Relaxed structures from a DFT study of Se on As's site at the extrinsic stacking fault on (111) in GaAs (F-43m)

They can include metastable forms, forms that only their symmetry keeps from distorting, and reference structures, such as a clean host or a free molecule. Many lattices were held, and may come from another functional. Learned potentials proposed many of the starting structures, and made any amorphous part.

A periodic cell with the fault and a point defect at one site (83 As, 84 Ga and 1 Se atoms, charge +1), relaxed in r2SCAN:
168
Lattice="12.0318 -6.9465 0 0 13.8931 0 0 0 22.9622" pbc="T T T"
As 6.016 -3.474 2.434
As 10.027 -3.474 2.434
As 0 -0.001 2.432
As 4.011 -0.001 2.434
As 8.021 -0.001 2.433
As 2.005 3.473 2.434
As 6.016 3.473 2.433
As 10.026 3.472 2.434
As 0 6.946 2.433
As 4.01 6.945 2.433
As 8.021 6.945 2.434
As 2.005 10.419 2.434
Ga 8.021 -4.632 3.248
Ga 2.005 -1.158 3.247
Ga 6.017 -1.158 3.248
Ga 10.026 -1.158 3.247
Ga 0 2.314 3.247
Ga 4.011 2.315 3.243
Ga 8.021 2.314 3.247
Ga 2.006 5.788 3.247
Ga 6.015 5.788 3.247
Ga 10.027 5.788 3.247
Ga 0 9.261 3.248
Ga 4.011 9.261 3.247
As 12.03 -4.632 5.707
As 6.015 -1.16 5.707
As 10.025 -1.158 5.705
As 4.01 2.315 5.705
As 8.021 2.315 5.707
As 2.004 5.789 5.707
As 6.015 5.788 5.707
As 10.027 5.788 5.705
As -0.001 9.261 5.706
As 4.01 9.26 5.705
As 8.02 9.261 5.706
As 2.004 12.734 5.707
Ga 8.022 -2.317 6.525
Ga 12.03 -2.316 6.522
Ga 2.006 1.158 6.52
Ga 6.015 1.157 6.52
Ga 10.026 1.157 6.525
Ga 4.01 4.63 6.52
Ga 8.022 4.631 6.522
Ga 12.031 4.629 6.526
Ga 2.005 8.105 6.526
Ga 6.015 8.104 6.526
Ga 10.025 8.103 6.526
Ga 4.01 11.576 6.522
As 8.021 -2.318 8.999
As 12.024 -2.312 8.996
As 1.989 1.148 9.005
As 6.03 1.148 9.005
As 10.027 1.157 8.999
As 4.009 4.648 9.005
As 8.027 4.634 8.996
As 12.03 4.629 8.999
As 2.004 8.105 8.999
As 6.016 8.105 8.999
As 10.024 8.103 9
As 4.01 11.568 8.996
Ga 4.009 2.314 9.713
Ga 12.02 -4.622 9.813
Ga 6.011 -1.173 9.813
Ga 10.02 -1.156 9.822
Ga 8.03 2.325 9.813
Ga 12.031 2.314 9.821
Ga 1.99 5.792 9.813
Ga 6.029 5.791 9.813
Ga 10.031 5.791 9.822
Ga 4.009 9.254 9.822
Ga 8.02 9.26 9.821
Ga 2.008 12.72 9.813
As 8.021 -4.632 12.276
As 12.024 -4.645 12.269
As 6.031 -1.159 12.268
As 10.028 -1.159 12.275
Se 4.011 2.315 12.275
As 8.029 2.302 12.268
As 2.013 5.802 12.268
As 6.009 5.802 12.268
As 10.026 5.788 12.276
As 0 9.262 12.275
As 4.011 9.263 12.275
As 1.991 12.735 12.269
Ga 10.022 -3.47 13.112
Ga 4.011 -0.102 13.14
Ga 8.03 -0.006 13.12
Ga 12.026 0.001 13.111
Ga 1.917 3.524 13.14
Ga 6.104 3.523 13.139
Ga 10.031 3.477 13.112
Ga 8.027 6.948 13.112
Ga 12.023 6.941 13.12
Ga 4.011 6.956 13.12
Ga 2.006 10.413 13.112
Ga 6.015 10.413 13.111
As 6.018 -3.474 15.575
As 10.027 -3.473 15.576
As 4.012 0.001 15.586
As 8.026 -0.002 15.58
As 2.008 3.473 15.587
As 6.017 3.473 15.586
As 10.029 3.473 15.576
As 0.001 6.947 15.575
As 8.024 6.947 15.576
As 12.03 6.944 15.58
As 4.012 6.95 15.58
As 2.007 10.418 15.576
Ga 8.023 -4.631 16.401
Ga 12.024 -4.636 16.402
Ga 6.027 -1.164 16.402
Ga 10.033 -1.16 16.403
Ga 4.013 2.316 16.403
Ga 8.033 2.31 16.402
Ga 2.007 5.8 16.402
Ga 6.018 5.799 16.402
Ga 10.025 5.786 16.403
Ga 0.002 9.262 16.4
Ga 4.013 9.267 16.403
Ga 1.998 12.729 16.402
As 8.023 -4.631 18.851
As 2.008 -1.159 18.852
As 6.017 -1.159 18.852
As 10.029 -1.158 18.852
As 0.002 2.316 18.852
As 4.013 2.315 18.851
As 8.023 2.316 18.852
As 2.006 5.788 18.852
As 6.019 5.788 18.852
As 10.029 5.789 18.853
As 0.002 9.261 18.851
As 4.013 9.262 18.852
Ga 10.027 -5.789 19.67
Ga 4.013 -2.317 19.671
Ga 8.024 -2.316 19.67
Ga 2.006 1.157 19.668
Ga 6.02 1.156 19.668
Ga 10.029 1.158 19.669
Ga 0.001 4.631 19.671
Ga 4.012 4.633 19.668
Ga 8.025 4.632 19.671
Ga 2.007 8.105 19.669
Ga 6.019 8.105 19.67
Ga 0.002 11.576 19.67
As 10.028 -5.789 22.123
As 4.012 -2.316 22.124
As 8.022 -2.316 22.123
As 2.007 1.157 22.122
As 6.017 1.157 22.122
As 10.027 1.157 22.123
As 0.001 4.63 22.124
As 4.012 4.63 22.122
As 8.023 4.63 22.124
As 2.007 8.103 22.123
As 6.017 8.103 22.123
As 0.002 11.576 22.123
Ga 6.017 -3.474 22.939
Ga 10.028 -3.474 22.94
Ga 0.002 -0.001 22.938
Ga 4.012 -0.001 22.939
Ga 8.022 0 22.939
Ga 2.007 3.473 22.939
Ga 6.017 3.473 22.938
Ga 10.028 3.473 22.94
Ga 0.001 6.946 22.939
Ga 4.012 6.946 22.939
Ga 8.023 6.946 22.94
Ga 2.007 10.419 22.94

A periodic cell with the fault and a point defect at one site (83 As, 84 Ga and 1 Se atoms, charge +1), relaxed in r2SCAN:
168
Lattice="12.0318 -6.9465 0 0 13.8931 0 0 0 22.9622" pbc="T T T"
As 6.017 -3.475 2.429
As 10.028 -3.475 2.436
As 4.014 -0.002 2.433
As 8.023 -0.001 2.43
As 2.007 3.474 2.433
As 6.017 3.473 2.435
As 10.026 3.472 2.431
As 0 6.947 2.43
As 4.011 6.947 2.431
As 8.021 6.946 2.431
As 2.005 10.42 2.436
As 0 13.891 2.432
Ga 2.007 -1.156 3.24
Ga 6.021 -1.161 3.242
Ga 10.028 -1.157 3.245
Ga 0.003 2.314 3.241
Ga 4.011 2.314 3.24
Ga 8.022 2.314 3.246
Ga 12.031 2.315 3.245
Ga 2.006 5.792 3.241
Ga 6.015 5.79 3.245
Ga 10.025 5.787 3.242
Ga 4.013 9.262 3.245
Ga 8.021 9.26 3.246
As 8.019 -4.63 5.705
As 12.018 -4.624 5.713
As 6.022 -1.162 5.701
As 10.025 -1.156 5.704
As 4.027 2.323 5.712
As 8.023 2.317 5.705
As 2.005 5.795 5.701
As 6.018 5.79 5.705
As 10.021 5.785 5.701
As -0.001 9.259 5.704
As 4.011 9.259 5.704
As 2.006 12.717 5.712
Ga 2.007 1.157 6.426
Ga 4.024 -2.321 6.522
Ga 8.026 -2.317 6.53
Ga 6.028 1.149 6.523
Ga 10.027 1.158 6.53
Ga 0.002 4.644 6.521
Ga 4.009 4.644 6.522
Ga 8.018 4.629 6.531
Ga 12.02 4.625 6.522
Ga 2.006 8.108 6.53
Ga 6.016 8.104 6.53
Ga 10.016 8.096 6.521
As 4.027 -2.317 8.994
As 8.023 -2.317 9.001
As 6.024 1.143 8.994
Se 2.006 1.157 9.004
As 10.027 1.158 9.001
As 0.009 4.645 8.993
As 4.002 4.643 8.994
As 8.019 4.63 9.002
As 12.016 4.632 8.994
As 2.005 8.106 9.001
As 6.016 8.102 9.001
As 10.019 8.089 8.993
Ga 8.016 -4.629 9.833
Ga 6.025 -1.164 9.843
Ga 10.021 -1.156 9.833
Ga 8.026 2.319 9.834
Ga 2.006 5.799 9.843
Ga 6.02 5.79 9.834
Ga 10.017 5.782 9.844
Ga 0.001 9.257 9.833
Ga 4.01 9.254 9.834
Ga 11.941 -4.579 9.862
Ga 4.099 2.365 9.861
Ga 2.006 12.632 9.861
As 6.023 -1.162 12.286
As 10.028 -1.157 12.281
As 2.005 -1.15 12.293
As 0.008 2.31 12.294
As 4.002 2.31 12.293
As 8.022 2.313 12.282
As 12.03 2.316 12.281
As 2.005 5.795 12.287
As 6.014 5.79 12.282
As 10.019 5.785 12.287
As 4.012 9.262 12.282
As 8.021 9.259 12.281
Ga 10.02 -3.47 13.109
Ga 4.023 -0.009 13.115
Ga 8.025 0 13.113
Ga 12.029 0.003 13.112
Ga 2.005 3.487 13.116
Ga 6.022 3.476 13.108
Ga 10.025 3.469 13.114
Ga 4.012 6.948 13.114
Ga 8.017 6.947 13.114
Ga 12.019 6.938 13.114
Ga 2.005 10.412 13.109
Ga 6.017 10.416 13.112
As 6.017 -3.475 15.576
As 10.029 -3.475 15.573
As 0 -0.001 15.577
As 4.012 -0.002 15.578
As 8.023 -0.001 15.577
As 2.006 3.473 15.579
As 6.015 3.472 15.572
As 10.026 3.472 15.578
As 0.001 6.947 15.576
As 4.011 6.947 15.578
As 8.021 6.945 15.578
As 2.006 10.421 15.573
Ga 8.022 -4.632 16.396
Ga 2.006 -1.159 16.397
Ga 6.019 -1.16 16.397
Ga 10.029 -1.158 16.396
Ga 0.001 2.315 16.397
Ga 4.013 2.315 16.397
Ga 8.021 2.314 16.396
Ga 2.006 5.791 16.398
Ga 6.016 5.788 16.396
Ga 10.026 5.787 16.398
Ga 0.001 9.262 16.396
Ga 4.012 9.263 16.396
As 8.022 -4.632 18.849
As 2.006 -1.158 18.85
As 10.028 -1.159 18.848
As 0.001 2.314 18.85
As 4.012 2.315 18.849
As 8.021 2.315 18.849
As 6.016 5.786 18.849
As 0.001 9.262 18.849
As 4.011 9.262 18.849
As 6.017 -1.159 18.85
As 2.006 5.789 18.851
As 10.027 5.788 18.851
Ga 10.027 -5.789 19.666
Ga 4.011 -2.316 19.665
Ga 8.023 -2.316 19.665
Ga 2.007 1.157 19.664
Ga 6.017 1.156 19.665
Ga 10.027 1.158 19.662
Ga 0.001 4.63 19.665
Ga 4.011 4.631 19.665
Ga 8.022 4.63 19.666
Ga 2.007 8.105 19.665
Ga 6.017 8.103 19.662
Ga 0.001 11.577 19.665
As 10.027 -5.789 22.122
As 4.011 -2.316 22.122
As 8.024 -2.317 22.122
As 2.007 1.157 22.121
As 6.017 1.156 22.121
As 10.027 1.158 22.119
As 0.001 4.63 22.122
As 4.011 4.63 22.122
As 8.02 4.63 22.122
As 2.006 8.105 22.122
As 6.016 8.103 22.119
As 0 11.577 22.122
Ga 6.018 -3.474 22.933
Ga 10.029 -3.475 22.938
Ga 0.001 0 22.934
Ga 4.012 -0.001 22.935
Ga 8.023 -0.001 22.934
Ga 2.006 3.472 22.935
Ga 6.015 3.472 22.936
Ga 10.027 3.472 22.935
Ga 0 6.947 22.933
Ga 4.011 6.947 22.935
Ga 8.021 6.946 22.935
Ga 2.006 10.421 22.937

A periodic cell with the fault and a point defect at one site (83 As, 84 Ga and 1 Se atoms, charge +1), relaxed in r2SCAN:
168
Lattice="12.0318 -6.9465 0 0 13.8931 0 0 0 22.9622" pbc="T T T"
As 6.016 -3.472 2.436
As 10.028 -3.474 2.436
As 0.002 0 2.436
As 4.012 0 2.437
As 8.022 0 2.44
As 2.007 3.473 2.437
As 6.019 3.474 2.436
As 10.028 3.473 2.436
As 0.001 6.945 2.436
As 4.012 6.947 2.439
As 8.023 6.947 2.436
As 2.006 10.42 2.437
Ga 8.022 -4.631 3.252
Ga 2.007 -1.158 3.252
Ga 6.017 -1.157 3.254
Ga 10.028 -1.159 3.254
Ga 0.002 2.316 3.252
Ga 4.013 2.316 3.252
Ga 8.023 2.316 3.253
Ga 2.007 5.788 3.253
Ga 6.018 5.789 3.253
Ga 10.028 5.789 3.252
Ga 0.001 9.261 3.252
Ga 4.012 9.263 3.254
As 8.02 -4.631 5.708
As 2.004 -1.158 5.708
As 6.014 -1.158 5.709
As 10.027 -1.16 5.709
As 0 2.314 5.708
As 4.011 2.315 5.708
As 8.021 2.316 5.709
As 2.004 5.787 5.709
As 6.017 5.788 5.709
As 10.027 5.789 5.707
As -0.001 9.261 5.708
As 4.009 9.263 5.709
Ga 10.026 -5.789 6.527
Ga 4.009 -2.315 6.53
Ga 8.021 -2.315 6.528
Ga 2.005 1.158 6.527
Ga 6.016 1.158 6.528
Ga 10.026 1.157 6.527
Ga 0 4.629 6.53
Ga 4.011 4.631 6.527
Ga 8.023 4.632 6.529
Ga 2.005 8.103 6.528
Ga 6.015 8.104 6.528
Ga 0 11.577 6.527
As 8.018 -2.316 9
As 12.03 -2.317 9.004
As 2.006 1.158 9.001
As 6.016 1.157 8.999
As 10.025 1.155 8.999
As 4.01 4.631 8.999
As 8.02 4.63 9.003
As 12.03 4.627 9.001
As 2.004 8.101 8.999
As 6.013 8.104 8.999
As 10.023 8.104 9.001
As 4.008 11.577 9.004
Ga 12.03 -4.635 9.811
Ga 6.014 -1.157 9.817
Ga 10.023 -1.16 9.817
Ga 4.012 2.316 9.813
Ga 8.021 2.313 9.816
Ga 12.03 2.31 9.813
Ga 2.005 5.786 9.816
Ga 6.014 5.789 9.816
Ga 10.026 5.788 9.811
Ga 4.007 9.26 9.817
Ga 8.016 9.263 9.813
Ga 2.001 12.735 9.811
As 6.017 -1.16 12.273
As 10.025 -1.157 12.273
As -0.001 2.332 12.28
As 4.015 2.318 12.27
As 8.018 2.313 12.273
As 2.005 5.79 12.273
As 6.012 5.787 12.273
As 10.01 5.779 12.28
As -0.001 9.254 12.27
As 4.011 9.259 12.273
As 8.014 9.264 12.27
As 2.02 12.725 12.28
Ga 12.03 6.945 12.992
Ga 10.012 -3.469 13.09
Ga 4.02 0.007 13.091
Ga 8.02 -0.001 13.098
Ga 12.03 -0.006 13.099
Ga 2.017 3.477 13.09
Ga 6.018 3.474 13.099
Ga 10.027 3.458 13.09
Ga 4.009 6.945 13.098
Ga 8.009 6.954 13.09
Ga 2.002 10.404 13.091
Ga 6.011 10.421 13.1
As 6.014 -3.473 15.57
As 10.01 -3.474 15.563
Se 0.001 -0.001 15.573
As 4.019 0.013 15.563
As 8.021 -0.001 15.569
As 2.022 3.472 15.563
As 6.017 3.473 15.57
As 10.034 3.458 15.562
As 0 6.944 15.57
As 4.01 6.946 15.569
As 8.014 6.96 15.563
As 1.997 10.405 15.563
Ga 8.012 -4.626 16.412
Ga 2.094 -1.21 16.429
Ga 6.021 -1.162 16.402
Ga 10.027 -1.152 16.402
Ga 4.02 2.32 16.412
Ga 8.015 2.312 16.402
Ga 0.001 2.418 16.43
Ga 9.938 5.736 16.43
Ga 2.005 5.794 16.402
Ga 6.011 5.785 16.402
Ga 0 9.251 16.412
Ga 4.017 9.259 16.402
As 8.015 -4.627 18.858
As 1.999 -1.154 18.864
As 6.017 -1.156 18.852
As 10.026 -1.159 18.852
As 0.001 2.307 18.864
As 4.019 2.319 18.858
As 8.024 2.314 18.852
As 2.008 5.788 18.852
As 6.016 5.79 18.852
As 10.035 5.792 18.864
As 0.001 9.254 18.858
As 4.01 9.26 18.852
Ga 10.015 -5.781 19.678
Ga 4.019 -2.32 19.673
Ga 8.022 -2.312 19.677
Ga 2.02 1.165 19.679
Ga 6.021 1.156 19.678
Ga 10.025 1.155 19.677
Ga 0.002 4.639 19.673
Ga 4.013 4.635 19.678
Ga 8.015 4.627 19.673
Ga 2.01 8.102 19.678
Ga 6.013 8.103 19.677
Ga 0.002 11.562 19.679
As 10.028 -5.789 22.127
As 4.01 -2.314 22.125
As 8.022 -2.314 22.128
As 2.008 1.158 22.128
As 6.019 1.158 22.128
As 10.028 1.156 22.128
As 0.002 4.629 22.125
As 4.014 4.632 22.128
As 8.025 4.632 22.124
As 2.008 8.103 22.128
As 6.016 8.105 22.128
As 0.002 11.577 22.128
Ga 6.017 -3.472 22.944
Ga 10.027 -3.472 22.945
Ga 0.002 0 22.944
Ga 4.014 0.001 22.946
Ga 8.023 0 22.949
Ga 2.009 3.475 22.946
Ga 6.019 3.474 22.944
Ga 10.028 3.472 22.945
Ga 0.002 6.946 22.944
Ga 4.013 6.947 22.949
Ga 8.022 6.947 22.945
Ga 2.008 10.418 22.946

A periodic cell with the fault and a point defect at one site (83 As, 84 Ga and 1 Se atoms, charge +1), relaxed in r2SCAN:
168
Lattice="12.0318 -6.9465 0 0 13.8931 0 0 0 22.9622" pbc="T T T"
As 6.016 -3.473 2.43
As 10.024 -3.472 2.431
As 4.01 -0.016 2.436
As 8.028 -0.003 2.428
As 12.03 0.003 2.431
As 1.99 3.483 2.437
As 6.03 3.483 2.436
As 10.028 3.474 2.431
As 8.021 6.949 2.431
As 12.024 6.944 2.427
As 4.01 6.956 2.428
As 2.004 10.42 2.431
Ga 4.011 2.317 3.143
Ga 12.021 -4.64 3.242
Ga 6.03 -1.16 3.242
Ga 8.031 2.307 3.243
Ga 2.009 5.804 3.242
Ga 6.012 5.804 3.243
Ga 1.991 12.733 3.242
Ga 8.021 -4.63 3.251
Ga 10.032 -1.16 3.251
Ga 10.02 5.787 3.251
Ga 0 9.263 3.251
Ga 4.01 9.27 3.251
As 8.022 -4.632 5.708
As 12.025 -4.618 5.7
As 6.01 -1.171 5.7
As 10.027 -1.158 5.707
Se 4.012 2.315 5.71
As 8.03 2.328 5.701
As 1.991 5.789 5.7
As 6.032 5.788 5.701
As 10.028 5.789 5.707
As 0.001 9.262 5.708
As 4.012 9.261 5.707
As 2.014 12.721 5.7
Ga 8.029 -2.318 6.544
Ga 10.032 1.153 6.544
Ga 12.027 4.629 6.544
Ga 2.008 8.11 6.545
Ga 6.016 8.11 6.544
Ga 10.023 8.1 6.544
Ga 12.024 -2.31 6.553
Ga 1.918 1.106 6.573
Ga 6.105 1.107 6.573
Ga 8.032 4.636 6.553
Ga 4.012 4.733 6.574
Ga 4.013 11.567 6.552
As 8.024 -2.318 9.008
As 12.031 -2.315 9.013
As 2.008 1.156 9.019
As 6.017 1.156 9.019
As 10.03 1.155 9.008
As 4.013 4.628 9.02
As 8.027 4.631 9.013
As 2.007 8.103 9.008
As 6.018 8.103 9.008
As 10.028 8.102 9.008
As 0.001 11.575 9.008
As 4.013 11.571 9.012
Ga 8.023 -4.634 9.833
Ga 12.024 -4.628 9.835
Ga 6.018 -1.171 9.834
Ga 10.024 -1.158 9.835
Ga 4.012 2.313 9.837
Ga 8.033 2.318 9.835
Ga 1.998 5.793 9.835
Ga 6.027 5.793 9.835
Ga 10.032 5.789 9.835
Ga 0.002 9.26 9.833
Ga 4.012 9.255 9.835
Ga 2.007 12.722 9.834
As 8.024 -4.633 12.281
As 2.007 -1.159 12.281
As 6.019 -1.159 12.281
As 10.029 -1.16 12.282
As 0.002 2.313 12.282
As 4.012 2.314 12.282
As 8.023 2.312 12.282
As 2.009 5.787 12.282
As 6.017 5.787 12.282
As 10.029 5.787 12.282
As 0.002 9.26 12.281
As 4.013 9.26 12.282
Ga 6.018 -3.476 13.104
Ga 10.027 -3.475 13.105
Ga 4.012 -0.004 13.104
Ga 8.024 -0.003 13.107
Ga 2.005 3.472 13.105
Ga 6.019 3.472 13.104
Ga 10.029 3.471 13.105
Ga 0.002 6.945 13.105
Ga 4.012 6.946 13.108
Ga 8.024 6.945 13.105
Ga 2.007 10.417 13.105
Ga 0.001 13.89 13.106
As 6.017 -3.473 15.571
As 10.028 -3.474 15.572
As 0.001 -0.001 15.573
As 4.012 0 15.571
As 8.022 -0.001 15.574
As 2.007 3.473 15.572
As 6.017 3.473 15.571
As 10.027 3.472 15.572
As 0.001 6.946 15.571
As 4.012 6.946 15.574
As 8.022 6.946 15.572
As 2.006 10.42 15.571
Ga 8.022 -4.631 16.389
Ga 2.006 -1.158 16.39
Ga 6.017 -1.158 16.39
Ga 10.029 -1.159 16.391
Ga 0.001 2.315 16.39
Ga 4.012 2.315 16.39
Ga 8.022 2.315 16.39
Ga 2.006 5.788 16.39
Ga 6.017 5.788 16.39
Ga 10.027 5.788 16.39
Ga 0.001 9.261 16.389
Ga 4.012 9.263 16.39
As 8.02 -4.63 18.844
As 12.031 -4.63 18.846
As 2.004 -1.156 18.846
As 6.015 -1.157 18.846
As 10.027 -1.157 18.847
As 4.01 2.317 18.845
As 8.02 2.317 18.846
As 2.004 5.79 18.846
As 6.015 5.79 18.846
As 10.025 5.789 18.846
As -0.001 9.263 18.844
As 4.01 9.264 18.846
Ga 10.025 -5.787 19.659
Ga 4.009 -2.312 19.66
Ga 8.021 -2.314 19.659
Ga 2.005 1.16 19.658
Ga 6.015 1.159 19.658
Ga 10.026 1.159 19.659
Ga 0 4.631 19.661
Ga 4.009 4.633 19.658
Ga 8.02 4.632 19.661
Ga 2.005 8.107 19.659
Ga 6.015 8.106 19.658
Ga -0.001 11.578 19.659
As 10.023 -5.787 22.117
As 4.009 -2.313 22.121
As 8.02 -2.314 22.117
As 12.03 -2.314 22.121
As 2.002 1.159 22.118
As 6.016 1.159 22.119
As 10.026 1.16 22.117
As 4.009 4.635 22.119
As 8.02 4.633 22.121
As 12.029 4.632 22.117
As 2.003 8.108 22.118
As 6.015 8.108 22.117
Ga 6.016 -3.47 22.932
Ga 10.025 -3.473 22.933
Ga 4.009 0.005 22.927
Ga 8.023 0.001 22.93
Ga 2.006 3.474 22.927
Ga 6.013 3.475 22.926
Ga 10.025 3.474 22.933
Ga 0 6.95 22.932
Ga 8.019 6.95 22.934
Ga 12.027 6.947 22.928
Ga 4.009 6.952 22.93
Ga 2.003 10.422 22.933

A periodic cell with the fault and a point defect at one site (83 As, 84 Ga and 1 Se atoms, charge +1), relaxed in r2SCAN:
168
Lattice="12.0318 -6.9465 0 0 13.8931 0 0 0 22.9622" pbc="T T T"
As 6.018 -3.474 2.433
As 10.015 -3.474 2.427
Se 0.003 -0.002 2.437
As 4.021 0.011 2.426
As 8.024 -0.001 2.433
As 2.023 3.473 2.426
As 6.019 3.473 2.433
As 10.036 3.459 2.427
As 0.002 6.944 2.433
As 4.013 6.945 2.433
As 8.016 6.957 2.427
As 2.001 10.405 2.426
Ga 8.016 -4.627 3.271
Ga 2.096 -1.21 3.293
Ga 6.024 -1.163 3.264
Ga 10.03 -1.152 3.264
Ga 4.022 2.319 3.271
Ga 8.018 2.312 3.264
Ga 0.003 2.417 3.294
Ga 9.941 5.736 3.295
Ga 2.007 5.794 3.264
Ga 6.013 5.783 3.264
Ga 0.003 9.251 3.271
Ga 4.02 9.258 3.264
As 8.018 -4.628 5.718
As 2.001 -1.155 5.727
As 6.019 -1.157 5.714
As 10.027 -1.16 5.714
As 0.003 2.306 5.728
As 4.02 2.318 5.717
As 8.025 2.313 5.714
As 2.01 5.787 5.714
As 6.018 5.79 5.714
As 10.037 5.792 5.728
As 0.003 9.254 5.717
As 4.012 9.26 5.714
Ga 10.016 -5.782 6.548
Ga 4.021 -2.321 6.542
Ga 8.023 -2.313 6.545
Ga 2.022 1.164 6.548
Ga 6.022 1.156 6.545
Ga 10.027 1.154 6.545
Ga 0.003 4.638 6.542
Ga 4.015 4.633 6.545
Ga 8.017 4.626 6.542
Ga 2.011 8.101 6.545
Ga 6.016 8.103 6.545
Ga 0.003 11.561 6.548
As 10.027 -5.789 9.01
As 4.01 -2.315 9.006
As 8.021 -2.316 9.009
As 2.007 1.158 9.01
As 6.018 1.157 9.008
As 10.028 1.156 9.008
As 0.001 4.629 9.006
As 4.013 4.631 9.008
As 8.023 4.631 9.006
As 2.006 8.103 9.008
As 6.016 8.104 9.009
As 0.001 11.577 9.01
Ga 8.02 -4.631 9.829
Ga 2.006 -1.159 9.829
Ga 6.016 -1.158 9.828
Ga 10.027 -1.159 9.828
Ga 0.001 2.316 9.829
Ga 4.013 2.316 9.829
Ga 8.023 2.314 9.828
Ga 2.007 5.787 9.828
Ga 6.017 5.789 9.828
Ga 10.026 5.788 9.829
Ga 0.001 9.259 9.829
Ga 4.01 9.261 9.828
As 8.021 -4.631 12.279
As 2.005 -1.157 12.279
As 6.015 -1.158 12.278
As 10.027 -1.158 12.278
As -0.001 2.316 12.279
As 4.01 2.316 12.279
As 8.021 2.317 12.278
As 2.004 5.789 12.278
As 6.016 5.789 12.278
As 10.026 5.789 12.279
As 0 9.263 12.279
As 4.01 9.263 12.279
Ga 6.015 -3.473 13.101
Ga 10.025 -3.473 13.1
Ga -0.001 0 13.1
Ga 4.01 0 13.1
Ga 8.02 0 13.098
Ga 2.005 3.473 13.1
Ga 6.015 3.473 13.101
Ga 10.026 3.473 13.1
Ga -0.001 6.947 13.101
Ga 4.01 6.947 13.098
Ga 8.02 6.947 13.101
Ga 2.004 10.42 13.1
As 12.03 -6.946 15.57
As 6.016 -3.473 15.571
As 10.025 -3.472 15.57
As 4.009 0.001 15.57
As 8.02 0.001 15.568
As 12.03 0.002 15.57
As 2.004 3.474 15.57
As 6.014 3.474 15.57
As 10.025 3.474 15.57
As 4.009 6.947 15.568
As 8.02 6.947 15.57
As 2.004 10.421 15.57
Ga 8.021 -4.631 16.387
Ga 2.004 -1.157 16.385
Ga 6.016 -1.157 16.385
Ga 10.025 -1.156 16.385
Ga -0.001 2.316 16.385
Ga 4.008 2.316 16.387
Ga 8.019 2.316 16.385
Ga 2.004 5.791 16.385
Ga 6.014 5.789 16.385
Ga 10.025 5.79 16.385
Ga -0.001 9.264 16.387
Ga 4.01 9.263 16.385
As 8.02 -4.631 18.847
As 2.006 -1.158 18.844
As 6.017 -1.158 18.843
As 10.025 -1.156 18.843
As -0.001 2.318 18.844
As 4.01 2.316 18.847
As 8.019 2.315 18.843
As 2.005 5.791 18.843
As 6.014 5.789 18.843
As 10.024 5.789 18.844
As -0.001 9.263 18.847
As 4.011 9.262 18.843
Ga 10.028 -5.789 19.652
Ga 4.013 -2.316 19.654
Ga 8.023 -2.314 19.658
Ga 2.003 1.158 19.652
Ga 6.015 1.156 19.658
Ga 10.024 1.16 19.658
Ga 0 4.635 19.654
Ga 4.008 4.633 19.657
Ga 8.018 4.63 19.654
Ga 2.007 8.106 19.657
Ga 6.015 8.103 19.658
Ga -0.001 11.58 19.652
As 10.013 -5.781 22.124
As 4.019 -2.32 22.114
As 8.022 -2.315 22.118
As 2.021 1.166 22.123
As 6.019 1.157 22.118
As 10.026 1.156 22.118
As 0.001 4.638 22.114
As 4.012 4.632 22.118
As 8.015 4.626 22.114
As 2.007 8.102 22.118
As 6.015 8.103 22.118
As 0.001 11.56 22.123
Ga 0.002 -0.001 22.832
Ga 6.023 -3.477 22.938
Ga 10.032 -3.46 22.93
Ga 4.022 -0.011 22.93
Ga 8.023 -0.001 22.938
Ga 2.003 3.487 22.93
Ga 6.012 3.47 22.938
Ga 10.014 3.469 22.93
Ga 4.012 6.946 22.938
Ga 8.012 6.936 22.931
Ga 0.001 6.952 22.938
Ga 2.021 10.416 22.93
